Relaxed structures: amorphous SiO2/HfO2 with an oxide layer of 50% Cs and 50% Na

Each slab has the added oxide between SiO2 below and HfO2 above. Learned potentials melted, quenched and relaxed it. DFT then relaxed only its middle, for up to 12 steps.

A slab (Cs4Hf24Na4O100Si24), relaxed in r2SCAN:
156
Lattice="10.5 0 0 0 10.5 0 0 0 29" pbc="T T F"
O 4.819 0.511 5.179
O 2.461 5.691 5.342
O 5.513 8.206 5.33
O 1.726 8.403 5.446
O 7.354 10.024 5.446
O 10.147 10.12 5.419
O 2.208 0.648 5.507
O 3.628 3.132 5.533
O 5.112 5.533 5.519
O 7.657 6.452 5.484
O 10.402 6.494 5.713
Si 5.764 9.775 5.774
Si 3.611 1.467 5.855
Si 3.704 4.766 5.945
Si 6.106 6.777 5.922
Si 1.202 9.896 5.925
Si 1.471 6.856 5.98
Si 8.765 9.824 6.263
Si 8.962 6.721 6.454
O 8.879 8.307 6.859
O 5.441 9.821 7.381
O 8.666 0.412 7.453
O 3.866 1.414 7.456
O 6.324 6.992 7.528
O 1.096 9.805 7.529
O 8.414 3.063 7.601
O 3.632 4.993 7.566
O 1.766 6.825 7.589
O 8.94 5.704 7.734
Si 7.987 1.631 8.25
Si 5.03 0.634 8.272
O 6.371 1.542 8.323
Si 3.048 6.274 8.41
Si 8.961 4.293 8.531
O 4.09 7.516 8.609
O 0.04 3.918 8.891
Si 5.63 7.489 8.921
Si 1.511 10.23 9.107
O 1.059 1.301 9.2
O 3.053 9.852 9.36
O 5.832 8.892 9.687
O 8.451 1.351 9.77
O 4.859 0.647 9.878
Si 0.869 2.821 9.89
O 8.078 4.444 9.886
O 2.617 6.022 9.946
Cs 8.659 8.069 9.873
Cs 4.746 3.481 10.024
O 5.928 6.326 10.019
O 0.757 9.327 10.3
Si 4.444 9.63 10.438
O 2.148 3.379 10.567
O 3.8 8.228 11.036
O 10.286 2.583 11.113
Si 8.915 1.777 11.247
Si 3.001 6.888 11.28
Si 8.066 4.417 11.563
Si 5.735 6.283 11.647
O 7.84 2.803 11.913
Si 0.675 8.691 11.856
O 5.012 9.996 12.014
O 6.578 4.979 12.076
O 4.168 5.991 12.051
O 1.682 7.38 12.065
O 9.143 0.492 12.187
O 9.232 5.178 12.243
O 6.421 7.629 12.24
O 9.749 8.264 12.316
Na 0.673 4.021 12.815
O 1.051 9.941 12.92
Si 5.783 8.957 12.989
Si 10.245 0.337 13.384
Na 8.687 6.891 13.609
Cs 5.396 2.245 13.777
O 6.894 9.81 13.756
O 0.22 1.8 13.912
O 4.929 8.202 14.148
O 9.525 10.341 14.791
O 1.511 4.893 14.961
Na 0.939 8.826 15.077
O 9.162 3.825 15.164
Hf 9.499 1.97 15.557
Hf 7.458 9.861 15.646
O 2.963 8.104 15.677
Si 4.516 8.526 15.678
O 8.387 8.084 15.795
O 7.675 1.333 15.905
O 5.162 9.982 16.102
Hf 2.571 6.109 16.175
O 0.423 6.849 16.182
Hf 0.007 4.774 16.302
O 4.307 5.253 16.502
O 5.245 7.711 16.925
O 10.364 2.607 17.259
Hf 9.516 7.689 17.334
O 1.597 4.832 17.55
O 7.225 9.552 17.726
O 9.296 5.67 17.752
O 0.239 9.208 17.766
Cs 6.321 2.467 18.13
O 2.949 6.974 18.196
Hf 4.886 6.049 18.254
Hf 5.177 9.268 18.419
O 3.333 9.939 18.602
O 6.628 5.215 18.73
Hf 1.59 9.273 19.217
O 8.795 0.85 19.298
Hf 10.116 2.319 19.266
O 8.611 7.706 19.278
O 3.812 4.711 19.363
Hf 2.016 5.578 19.365
Na 3.025 2.428 19.54
Hf 8.316 5.587 19.521
O 8.754 3.689 19.65
O 5.489 7.683 19.607
Hf 7.95 9.668 19.564
O 6.048 0.038 19.791
O 0.864 0.567 19.837
O 0.902 3.863 19.893
O 0.936 7.393 19.873
O 2.055 2.211 21.486
O 7.307 2.211 21.503
O 2.05 5.709 21.485
O 7.303 5.715 21.503
O 2.056 9.224 21.487
O 7.311 9.221 21.504
O 4.782 2.213 21.696
O 10.025 2.211 21.69
O 4.777 5.715 21.689
O 10.022 5.71 21.686
O 4.782 9.216 21.695
O 10.028 9.213 21.691
Hf 0.642 0.463 21.972
Hf 5.897 0.464 21.989
Hf 0.639 3.961 21.969
Hf 5.893 3.964 21.985
Hf 0.637 7.462 21.968
Hf 5.892 7.464 21.986
Hf 3.302 2.212 23.076
Hf 8.559 2.209 23.086
Hf 3.301 5.712 23.074
Hf 8.557 5.709 23.085
Hf 3.305 9.216 23.074
Hf 8.562 9.211 23.087
O 2.011 0.468 23.447
O 2.008 3.964 23.443
O 2.008 7.465 23.437
O 4.451 0.463 23.508
O 7.266 0.463 23.465
O 9.709 0.46 23.507
O 4.447 3.966 23.504
O 7.261 3.962 23.459
O 9.704 3.96 23.504
O 4.447 7.463 23.505
O 7.262 7.464 23.46
O 9.704 7.457 23.502

A slab (Cs4Hf24Na4O100Si24), relaxed in r2SCAN:
156
Lattice="10.5 0 0 0 10.5 0 0 0 29" pbc="T T F"
O 3.032 5.545 5.074
O 1.016 7.548 5.109
O 3.666 2.724 5.151
O 10.329 9.98 5.299
O 8.821 7.913 5.375
O 4.324 0.111 5.535
O 6.169 8.656 5.499
O 1.853 0.997 5.682
O 6.963 6.157 5.739
O 3.54 8.05 5.737
O 9.912 2.078 5.795
Si 3.625 4.202 5.84
Si 2.386 6.914 5.756
Si 10.304 8.427 5.777
Si 3.38 1.358 6.003
Si 7.364 7.682 6.043
Si 0.332 0.782 6.118
Si 4.714 9.126 6.08
O 7.902 3.769 6.227
O 5.187 4.408 6.208
O 10.488 4.592 6.519
Si 6.7 4.818 6.585
Si 9.413 3.357 6.663
O 2.556 3.998 7.064
O 1.871 6.428 7.24
O 10.494 8.426 7.408
Si 1.29 4.928 7.476
O 3.558 1.579 7.609
O 7.48 7.823 7.642
O 0.295 0.471 7.721
O 4.841 9.188 7.682
O 9.469 2.91 8.224
O 6.757 5.049 8.196
Si 10.331 9.633 8.497
O 4.723 3.605 8.824
O 8.785 9.74 8.921
Si 4.233 2.044 9.047
O 0.907 4.497 8.991
O 5.425 0.905 9.112
Si 7.74 8.494 9.051
Si 5.072 9.806 9.203
Na 1.582 1.073 9.518
Si 6.075 4.271 9.459
Si 10.066 3.705 9.571
O 8.409 7.245 9.77
O 6.43 9.038 9.776
O 0.738 9.337 9.807
O 6.953 3.145 10.233
O 3.927 9.456 10.217
O 3.245 2.053 10.268
Cs 2.992 6.859 10.3
O 10.36 2.397 10.499
O 9.447 4.95 10.451
O 5.807 5.437 10.562
Si 9.036 6.461 11
Si 0.292 9.077 11.409
O 10.186 7.539 11.495
O 9.863 10.411 11.649
Na 3.848 0.558 11.847
Si 9.813 1.558 11.839
Si 6.836 2.643 11.845
Si 6.404 5.6 12.126
O 7.914 6.289 12.123
O 5.677 1.682 12.246
O 8.335 2.036 12.152
Na 5.278 8.641 12.288
O 1.582 9.051 12.328
O 6.666 4.079 12.655
Cs 3.365 3.962 12.774
O 0.424 1.952 12.925
O 5.372 6.473 12.909
O 3.8 9.58 13.615
Si 2.276 9.261 13.874
O 1.496 0.088 14.421
Si 0.775 1.507 14.471
O 1.866 8.037 14.824
O 1.885 2.615 14.94
O 9.959 1.533 15.354
O 2.267 5.142 15.532
Cs 4.876 1.065 15.628
Cs 6.251 6.706 15.881
Si 1.947 3.711 16.175
Hf 1.877 6.916 16.503
O 10.323 6.615 16.655
O 0.496 3.637 16.98
O 3.777 7.39 17.047
O 2.908 3.152 17.326
Hf 9.897 1.753 17.358
O 0.711 0.222 17.675
O 8.626 3.473 17.677
Na 9.998 8.699 17.742
O 8.307 0.761 17.871
Hf 9.848 5.223 17.974
O 5.257 4.588 18.073
O 1.665 5.535 18.196
O 4.562 10.237 18.157
O 7.881 5.752 18.307
O 1.692 8.16 18.414
Hf 6.889 3.764 18.668
Hf 3.808 8.445 18.704
O 7.999 8.721 18.868
Hf 1.811 3.448 19.056
O 0.277 2.097 19.274
O 5.684 7.322 19.291
O 6.283 2.008 19.38
O 9.825 6.958 19.522
Hf 8.058 0.014 19.643
Hf 1.255 0.32 19.576
O 2.861 1.801 19.67
Hf 4.678 5.646 19.744
Hf 4.679 0.837 19.782
Hf 7.787 7.03 19.79
O 0.143 4.622 19.862
Hf 1.294 6.572 19.869
O 3.249 7.083 20.123
O 3.022 9.828 20.238
O 2.989 4.535 20.285
O 6.511 4.827 20.331
O 6.266 9.994 20.349
O 9.985 10 20.258
O 1.216 0.641 21.9
O 4.724 0.643 21.895
O 8.227 0.637 21.904
O 1.213 5.888 21.9
O 4.722 5.888 21.896
O 8.218 5.887 21.9
O 1.217 3.364 22.089
O 4.72 3.367 22.089
O 8.217 3.36 22.089
O 1.221 8.616 22.091
O 4.725 8.618 22.08
O 8.227 8.613 22.091
Hf 2.968 4.484 22.382
Hf 6.471 4.484 22.383
Hf 9.966 4.483 22.382
Hf 2.974 9.736 22.378
Hf 6.478 9.736 22.378
Hf 9.974 9.736 22.389
Hf 1.219 1.899 23.481
Hf 4.721 1.901 23.478
Hf 8.22 1.899 23.484
Hf 8.22 7.148 23.482
Hf 1.218 7.15 23.48
Hf 4.721 7.153 23.473
O 2.975 0.612 23.846
O 6.472 0.612 23.847
O 2.969 5.864 23.846
O 9.974 0.611 23.861
O 2.968 3.052 23.909
O 6.469 3.053 23.913
O 9.968 3.051 23.909
O 6.471 5.862 23.852
O 9.968 5.859 23.852
O 2.974 8.303 23.903
O 6.469 8.303 23.904
O 9.971 8.301 23.916

A slab (Cs4Hf24Na4O100Si24), relaxed in r2SCAN:
156
Lattice="10.5 0 0 0 10.5 0 0 0 29" pbc="T T F"
O 9.397 2.346 5.037
O 8.346 4.826 5.044
O 0.727 4.237 5.071
Si 9.644 3.925 5.439
O 1.41 1.772 5.507
O 10.32 10.194 5.528
O 3.377 3.662 5.715
O 6.551 6.678 5.651
Si 10.37 1.303 5.823
Si 1.814 3.294 5.917
O 2.364 9.515 6.032
Si 7.235 5.285 6.161
O 6.019 4.172 6.306
O 4.699 8.564 6.256
Si 0.819 9.331 6.483
O 4.219 6.012 6.576
Si 5.361 7.169 6.643
Si 4.443 4.417 6.698
O 0.429 7.787 6.811
O 9.6 4.135 7.026
Si 3.451 9.07 7.16
O 9.992 1.498 7.405
O 1.483 3.366 7.515
O 7.773 5.666 7.67
Na 5.846 1.323 7.837
O 2.749 7.837 7.998
O 0.869 9.965 7.983
Si 0.24 4.218 8.145
O 4.112 3.984 8.223
Si 1.226 7.245 8.16
O 5.928 7.349 8.171
O 4.053 10.207 8.163
O 0.948 5.666 8.256
Si 10.428 0.563 8.658
Si 7.042 6.381 8.934
O 9.016 10.121 9.002
O 6.284 10.013 9.239
O 0.58 7.906 9.445
Si 5.094 4.047 9.571
O 10.285 3.973 9.626
O 6.102 5.283 9.623
O 6.073 2.722 9.666
Si 4.723 9.759 9.677
O 8.153 6.92 9.95
O 10.368 1.482 9.971
Si 7.746 10.071 10.031
O 4.35 8.336 10.316
O 2.294 2.182 10.581
O 4.129 0.4 10.657
Si 9.9 2.868 10.72
O 7.67 0.957 10.798
O 1.553 10.005 10.827
O 4.201 4.162 10.857
Si 0.917 8.461 10.911
Si 7.004 2.377 11.03
O 8.37 3.261 11.059
Si 2.633 0.679 11.219
O 7.637 8.989 11.194
O 2.069 7.559 11.533
Si 8.482 7.614 11.475
O 10.011 8.287 11.653
Si 3.648 7.912 11.807
Si 1.902 2.779 12.082
O 0.277 2.983 12.079
O 4.156 6.413 12.199
O 6.087 2.413 12.309
Si 4.015 4.817 12.328
O 2.551 4.131 12.638
O 2.364 1.306 12.743
O 8.135 6.769 12.726
O 3.858 9.052 12.85
O 5.095 4.449 13.439
Si 6.062 3.132 13.829
Na 8.751 5.228 14.193
O 7.502 3.475 14.303
Na 3.349 0.009 14.438
O 5.109 2.243 14.787
Cs 5.244 7.092 15
Cs 10.057 2.238 15.369
O 2.252 4.023 15.527
Cs 10.162 8.415 15.502
O 2.607 1.436 15.929
Hf 3.841 3.046 16.167
O 2.511 6.663 16.261
O 2.703 9.411 16.394
O 9.996 5.191 16.47
O 4.918 4.665 16.789
Hf 1.472 5.122 16.94
Cs 6.198 10.486 16.964
O 8.946 0.156 17.133
Hf 2.569 0.545 17.677
Hf 2.652 7.964 17.709
O 4.142 1.93 17.892
O 0.854 1.607 18.126
O 7.784 7.18 18.073
O 4.57 7.303 18.14
O 7.497 4.545 18.208
O 0.734 6.838 18.191
Hf 9.145 5.601 18.283
Hf 5.775 5.534 18.36
O 2.086 4.034 18.496
O 1.093 9.461 18.509
Hf 9.95 0.245 18.72
O 3.696 9.717 18.781
O 9.959 4.194 19.372
O 4.962 4.404 19.649
O 6.318 9.398 19.668
Hf 4.425 2.559 19.84
Hf 0.871 2.9 19.752
Na 7.856 2.969 19.797
Hf 0.58 7.958 19.88
Hf 7.742 8.106 19.859
Hf 4.621 8.399 19.916
O 9.438 9.245 19.95
O 2.58 7.522 20.057
O 9.74 1.587 20.217
O 9.474 6.709 20.244
O 6.001 1.619 20.308
O 2.575 1.717 20.289
O 6.094 6.837 20.288
O 0.812 2.8 21.952
O 4.318 2.796 21.95
O 7.818 2.798 21.951
O 4.317 8.048 21.962
O 7.818 8.05 21.963
O 0.81 8.051 21.965
O 4.319 0.269 22.148
O 0.819 0.272 22.151
O 7.82 0.27 22.151
O 0.82 5.525 22.158
O 4.32 5.523 22.154
O 7.821 5.523 22.155
Hf 2.569 1.385 22.433
Hf 6.071 1.384 22.433
Hf 9.569 1.388 22.436
Hf 2.569 6.637 22.447
Hf 6.071 6.636 22.447
Hf 9.569 6.641 22.451
Hf 0.82 4.049 23.539
Hf 4.32 4.047 23.536
Hf 7.821 4.047 23.539
Hf 0.818 9.304 23.546
Hf 4.319 9.303 23.543
Hf 7.819 9.302 23.545
O 2.568 2.755 23.904
O 6.069 2.754 23.905
O 9.568 2.755 23.911
O 2.566 8.008 23.918
O 6.068 8.007 23.919
O 9.566 8.008 23.925
O 2.573 5.195 23.97
O 6.07 5.194 23.969
O 9.571 5.196 23.971
O 2.57 10.45 23.964
O 6.068 10.45 23.965
O 9.569 10.451 23.967

A slab (Cs4Hf24Na4O100Si24), relaxed in r2SCAN:
156
Lattice="10.5 0 0 0 10.5 0 0 0 29" pbc="T T F"
O 9.19 0.723 5.042
O 6.332 1.3 5.021
O 3.861 0.31 5.185
O 1.359 10.039 5.268
O 3.289 8.157 5.448
O 3.444 5.372 5.601
Si 7.74 1.018 5.796
Si 2.856 9.693 5.831
Si 10.483 0.13 5.913
Si 4.929 1.329 5.875
O 4.402 2.863 5.955
Si 3.821 6.833 6.227
O 5.456 6.79 6.245
O 7.414 4.981 6.514
O 1.947 3.514 6.6
Si 3.469 4.04 6.55
O 8.003 7.577 6.61
O 7.447 10.14 6.577
O 9.841 3.925 6.748
O 0.426 1.409 6.783
O 7.867 2.301 6.782
O 9.927 9.384 6.786
Si 6.879 6.454 6.939
Si 0.567 2.962 7.175
Si 8.284 3.799 7.21
Si 8.409 9.022 7.215
O 5.157 0.792 7.409
O 3.045 9.826 7.461
O 3.082 6.84 7.706
O 3.98 4.497 8.056
O 5.314 8.679 8.229
Si 4.472 10.071 8.234
O 6.716 6.516 8.558
O 0.556 2.949 8.793
O 8.104 3.951 8.802
O 8.279 9.181 8.807
Si 3.417 5.785 8.901
Si 5.742 7.537 9.35
Cs 1.123 8.6 9.388
O 2.02 5.522 9.64
O 4.483 6.608 9.844
O 4.071 10.229 9.765
O 2.627 1.79 9.986
O 6.696 0.474 10.145
Si 1.122 2.339 10.204
Si 7.542 9.615 10.186
Si 7.723 3.776 10.346
O 6.25 3.071 10.394
O 6.538 8.341 10.532
O 0.282 0.968 10.666
O 9.973 5.431 10.819
Si 3.437 0.708 10.932
Si 1.044 5.221 10.945
O 8.7 2.68 11.049
Si 6.233 1.666 11.206
O 1.313 3.615 11.235
O 7.643 5.107 11.28
O 8.713 9.811 11.258
O 4.712 1.415 11.65
Si 10.077 0.034 11.821
O 1.495 6.482 11.938
O 2.575 10.46 11.982
Si 8.935 5.344 12.328
O 0.315 9.13 12.305
O 7.117 1.668 12.565
Si 8.647 2.469 12.778
O 9.545 6.839 12.813
O 9.629 3.912 12.887
Si 0.529 7.52 12.858
O 9.656 1.093 12.997
O 7.828 5.433 13.785
Cs 7.258 8.455 13.774
Na 2.104 9.679 13.904
O 1.239 7.648 14.261
O 8.159 2.817 14.415
Cs 4.106 6.461 14.69
Cs 1.111 2.494 14.895
Si 7.939 4.358 14.979
Na 4.533 0.979 15.552
Na 0.566 6.191 15.725
Na 7.668 1.212 15.772
O 6.526 4.38 15.837
O 2.611 10.434 15.802
O 6.191 9.978 15.886
O 9.181 4.683 16.022
O 2.381 4.885 16.155
O 0.58 0.571 17.612
O 4.339 2.94 17.613
O 4.207 8.329 17.626
Hf 2.548 9.876 17.584
O 7.84 2.86 17.701
O 8.02 8.284 17.696
O 0.845 8.472 17.731
Hf 6.098 9.619 17.743
O 4.423 0.328 17.756
O 7.971 0.281 17.757
Hf 6.086 4.081 17.787
O 0.784 3.428 17.899
Hf 2.787 4.337 17.912
Hf 9.372 4.249 18.012
O 4.691 5.485 18.199
Hf 9.641 9.761 18.196
O 7.509 5.316 18.561
O 9.908 6.052 18.736
O 2.376 5.976 19.033
Hf 7.99 7.102 19.238
Hf 4.196 7.169 19.207
O 2.501 0.649 19.282
Hf 4.342 1.645 19.28
Hf 7.8 1.621 19.342
Hf 0.836 1.842 19.256
Hf 0.922 7.276 19.328
O 6.126 0.474 19.498
O 6.103 7.992 19.602
O 9.623 0.589 19.695
O 6.073 3.061 19.692
O 2.642 3.106 19.752
O 9.499 3.137 19.765
O 2.619 8.405 19.806
O 9.61 8.395 19.803
O 0.846 1.93 21.418
O 4.343 1.931 21.42
O 7.845 1.93 21.419
O 0.847 7.181 21.422
O 4.343 7.18 21.423
O 7.842 7.182 21.423
O 0.843 4.452 21.611
O 4.344 4.453 21.616
O 7.844 4.453 21.614
O 0.844 9.702 21.614
O 4.347 9.705 21.612
O 7.843 9.702 21.617
Hf 2.593 3.334 21.904
Hf 6.094 3.335 21.904
Hf 9.594 3.334 21.903
Hf 2.595 8.585 21.907
Hf 6.093 8.583 21.909
Hf 9.594 8.584 21.908
Hf 0.845 0.669 23
Hf 4.346 0.669 23.001
Hf 7.845 0.668 23.002
Hf 0.845 5.918 23.002
Hf 4.343 5.918 23.005
Hf 7.844 5.918 23.003
O 2.593 1.958 23.376
O 6.095 1.953 23.371
O 9.594 1.954 23.372
O 2.591 4.767 23.43
O 6.095 4.763 23.433
O 9.594 4.765 23.431
O 2.594 7.209 23.379
O 6.091 7.204 23.379
O 9.594 7.205 23.377
O 2.595 10.019 23.429
O 6.093 10.012 23.438
O 9.595 10.015 23.434

A slab (Cs4Hf24Na4O100Si24), relaxed in r2SCAN:
156
Lattice="10.5 0 0 0 10.5 0 0 0 29" pbc="T T F"
O 3.067 4.83 5.098
O 5.625 4.54 5.218
O 4.667 7.1 5.166
O 2.52 8.545 5.293
O 5.421 1.825 5.479
O 1.335 2.779 5.508
Si 4.436 5.567 5.612
O 0.04 7.7 5.628
O 4.965 9.688 5.611
O 0.708 10.421 5.551
O 9.241 5.176 5.739
Si 4.02 8.399 5.903
O 3.071 0.876 5.999
O 7.597 3.036 5.977
Si 1.106 8.886 6.011
Si 1.522 1.25 6.114
Si 5.995 3.208 6.083
Si 2.011 4.146 6.14
Si 4.64 0.647 6.245
Si 10.241 6.297 6.406
O 1.077 5.396 6.594
Si 8.636 4.002 6.708
O 4.352 5.691 7.233
O 9.753 3.099 7.449
O 2.792 3.655 7.493
O 3.855 8.33 7.532
O 5.402 3.393 7.607
O 1.316 8.785 7.637
O 1.115 1.322 7.659
O 5.012 0.699 7.829
O 9.558 6.74 7.825
O 7.817 4.798 7.864
Si 4.153 4.334 8.092
Si 10.461 2.067 8.467
Si 2.661 8.774 8.555
Si 8.626 5.834 8.794
O 9.583 0.938 9.23
O 3.264 10.092 9.316
Si 4.708 0.354 9.372
O 0.593 3.017 9.576
O 4.06 4.317 9.687
O 9.742 5.234 9.797
O 2.228 7.826 9.78
O 7.438 6.31 9.855
O 5.968 10.058 10.018
O 4.585 1.775 10.125
Cs 7.357 3.069 10.484
O 0.203 9.46 10.746
Si 9.815 0.315 10.752
Si 3.924 3.09 10.809
Si 1.367 8.31 11.146
Si 0.861 2.87 11.16
O 8.289 0.243 11.306
O 2.44 2.685 11.253
Si 10.178 5.598 11.336
O 7.621 8.359 11.276
Na 4.061 7.176 11.415
Si 6.896 9.812 11.4
Si 7.504 6.784 11.479
O 0.571 6.913 11.486
O 0.064 1.508 11.618
O 0.281 4.196 11.878
O 4.804 3.512 12.065
O 8.777 5.976 12.062
O 2.388 8.715 12.257
O 3.186 5.573 12.498
O 6.312 6.509 12.564
O 6.048 10.05 12.678
Si 3.84 4.351 13.265
Na 2.105 6.997 13.884
Na 4.277 9.342 13.861
Cs 6.944 2.018 14.013
O 2.983 3.314 14.062
O 5.084 4.87 14.248
Si 6.245 5.979 14.22
O 7.655 5.267 14.52
Cs 1.516 0.929 14.744
O 10.443 4.645 14.971
O 2.797 8.719 15.321
O 5.93 7.098 15.355
O 1.881 6.164 16
Cs 8.652 8.555 15.989
O 5.39 2.006 16.079
Na 4.024 3.795 16.052
Hf 8.739 4.646 16.084
Si 1.029 4.815 16.166
O 8.648 2.761 16.316
O 1.769 3.464 16.69
Hf 2.281 7.96 16.943
O 0.629 9.062 17.111
O 10.393 5.238 17.358
O 7.34 5.482 17.419
Hf 5.586 6.86 17.447
O 4.033 5.619 17.557
O 7.374 0.396 17.717
O 3.563 0.56 17.743
O 4.173 8.32 17.837
O 0.256 1.164 17.871
Hf 5.501 1.578 17.878
Hf 8.802 1.866 18.16
Hf 2.129 2.033 18.212
O 4.069 2.962 18.517
O 6.655 8.084 18.522
O 6.901 2.857 18.694
Hf 0.345 9.788 19.009
O 9.214 8.727 19.064
O 9.272 3.525 19.152
O 2.007 8.637 19.167
Hf 3.63 4.749 19.3
Hf 7.442 4.688 19.329
Hf 3.659 9.753 19.283
O 1.761 3.513 19.44
Hf 0.258 4.935 19.388
Hf 7.484 9.638 19.355
O 5.517 0.225 19.703
O 5.567 5.611 19.686
O 2.071 0.652 19.8
O 9.004 0.668 19.821
O 2.019 5.959 19.762
O 9.021 5.913 19.857
O 0.289 4.648 21.449
O 3.786 4.646 21.45
O 7.286 4.647 21.448
O 0.287 9.898 21.447
O 3.786 9.896 21.448
O 7.287 9.897 21.445
O 0.289 1.925 21.641
O 3.788 1.924 21.642
O 7.287 1.923 21.641
O 0.288 7.174 21.642
O 3.788 7.173 21.645
O 7.288 7.173 21.641
Hf 2.037 0.811 21.932
Hf 5.537 0.811 21.931
Hf 9.038 0.811 21.93
Hf 2.037 6.06 21.934
Hf 5.537 6.06 21.933
Hf 9.038 6.06 21.932
Hf 0.288 3.396 23.031
Hf 3.788 3.395 23.033
Hf 7.288 3.396 23.032
Hf 0.288 8.647 23.032
Hf 3.789 8.646 23.032
Hf 7.288 8.646 23.029
O 2.035 4.691 23.408
O 5.537 4.692 23.407
O 9.037 4.689 23.405
O 2.035 9.941 23.405
O 5.538 9.941 23.404
O 9.036 9.94 23.402
O 2.039 2.249 23.456
O 9.037 2.249 23.455
O 5.538 2.25 23.456
O 2.038 7.5 23.457
O 5.539 7.501 23.455
O 9.038 7.499 23.457

A slab (Cs4Hf24Na4O100Si24), relaxed in r2SCAN:
156
Lattice="10.5 0 0 0 10.5 0 0 0 29" pbc="T T F"
O 4.816 9.271 5.057
O 5.303 1.534 5.184
O 2.946 6.941 5.28
O 7.318 10.379 5.268
O 1.127 8.597 5.371
O 5.71 4.229 5.484
Si 5.718 0.02 5.631
O 1.994 0.681 5.701
O 0.053 6.23 5.848
O 5.503 6.865 5.765
Si 4.252 7.87 5.773
O 3.381 3.003 6.031
O 7.854 5.862 5.983
Si 1.434 7.113 5.966
O 9.991 10.393 5.974
O 0.699 2.908 6.141
Si 5.011 2.874 6.066
Si 1.025 9.971 6.2
Si 8.499 0.38 6.28
O 8.59 2.023 6.258
Si 6.28 5.552 6.272
Si 2.096 2.129 6.457
Si 9.253 5.872 6.815
Si 9.8 2.844 6.988
O 3.852 8.416 7.24
O 5.594 0.103 7.254
O 9.397 4.352 7.354
O 5.571 2.79 7.61
O 1.685 7.072 7.586
O 1.512 9.627 7.73
O 8.112 10.235 7.724
O 6.005 5.307 7.873
O 2.183 1.842 8.061
O 9.069 6.907 8.079
Si 2.499 8.381 8.121
O 10.091 1.973 8.324
Si 6.66 10.375 8.436
Si 5.738 3.947 8.749
Si 1.035 2.341 9.136
O 6.654 1.212 9.372
O 6.204 9.187 9.43
O 4.275 3.923 9.45
O 1.604 3.815 9.59
O 2.955 8.472 9.641
Si 9.184 6.856 9.701
O 6.803 3.751 9.912
O 0.087 7.56 10.236
O 7.877 7.6 10.206
O 8.849 2.365 10.319
Si 7.269 2.285 10.372
Si 3.013 4.314 10.426
O 9.294 5.335 10.359
O 3.159 5.967 10.453
O 0.772 1.548 10.58
Cs 3.911 0.768 10.83
Si 3.447 7.497 10.854
Si 6.653 8.435 10.967
O 4.969 7.92 11.263
Si 9.928 1.975 11.42
O 7.037 9.923 11.634
Si 0.686 7.354 11.747
O 3.073 3.603 11.826
O 6.869 1.951 11.909
Si 9.809 4.963 11.863
O 2.226 7.881 11.955
O 0.731 5.742 12.101
O 10.151 3.398 12.226
O 9.254 0.852 12.375
O 7.159 7.651 12.487
Si 7.578 0.588 12.608
O 10.023 7.932 12.748
O 8.764 5.595 12.936
Si 8.534 7.24 13.238
Na 1.818 3.82 13.685
O 7.21 0.533 14.121
Cs 6.5 3.497 14.471
O 8.46 7.548 14.782
Cs 5.643 8.677 14.769
Na 0.188 7.912 15.337
Cs 9.852 0.96 15.418
O 1.897 2.971 15.891
O 8.844 3.648 16.016
O 1.93 9.154 16.001
Na 2.929 0.88 16.066
Na 8.427 5.97 16.227
O 10.06 7.107 17.56
Hf 2.088 3.534 17.701
O 3.885 2.273 17.766
O 6.975 2.29 17.819
O 3.743 4.812 17.822
O 7.003 4.832 17.838
O 7.121 7.496 17.845
O 3.862 7.581 17.773
O 3.851 10.106 17.844
Hf 8.703 3.566 17.883
Hf 2.162 8.845 17.857
O 7.181 9.969 17.902
O 0.208 4.392 17.972
O 0.104 9.77 17.969
Hf 8.871 8.576 18.322
Hf 5.404 3.484 18.36
Hf 5.472 8.695 18.372
O 9.173 1.845 18.922
O 1.709 1.904 18.924
O 1.774 7.233 19.15
Hf 7.205 0.895 19.313
Hf 0.128 5.976 19.272
Hf 3.568 6.162 19.345
Hf 0.204 0.637 19.429
Hf 3.679 0.94 19.357
Hf 7.137 6.127 19.438
O 5.42 2.047 19.78
O 1.975 4.812 19.842
O 8.818 4.753 19.772
O 5.401 7.299 19.773
O 8.887 7.29 19.806
O 2.033 10.03 19.807
O 5.4 4.794 19.893
O 8.871 10.018 19.896
O 5.432 10.056 19.862
O 0.168 0.689 21.51
O 3.667 0.694 21.504
O 7.163 0.69 21.505
O 0.164 5.939 21.514
O 3.669 5.943 21.511
O 7.165 5.94 21.514
O 0.168 3.413 21.705
O 3.662 3.417 21.706
O 7.163 3.416 21.705
O 0.165 8.664 21.701
O 3.663 8.668 21.709
O 7.166 8.662 21.704
Hf 1.915 4.528 21.998
Hf 5.414 4.53 21.999
Hf 8.917 4.529 21.996
Hf 1.914 9.78 21.99
Hf 5.416 9.777 21.992
Hf 8.914 9.779 21.991
Hf 0.165 1.943 23.092
Hf 3.664 1.941 23.091
Hf 7.163 1.942 23.089
Hf 0.165 7.196 23.093
Hf 3.664 7.194 23.096
Hf 7.166 7.191 23.096
O 1.922 0.647 23.464
O 5.416 0.647 23.463
O 8.908 0.651 23.461
O 1.913 3.087 23.524
O 5.411 3.088 23.519
O 8.916 3.09 23.516
O 1.921 5.9 23.468
O 5.415 5.897 23.473
O 8.917 5.899 23.469
O 1.91 8.341 23.518
O 5.416 8.337 23.517
O 8.916 8.341 23.517
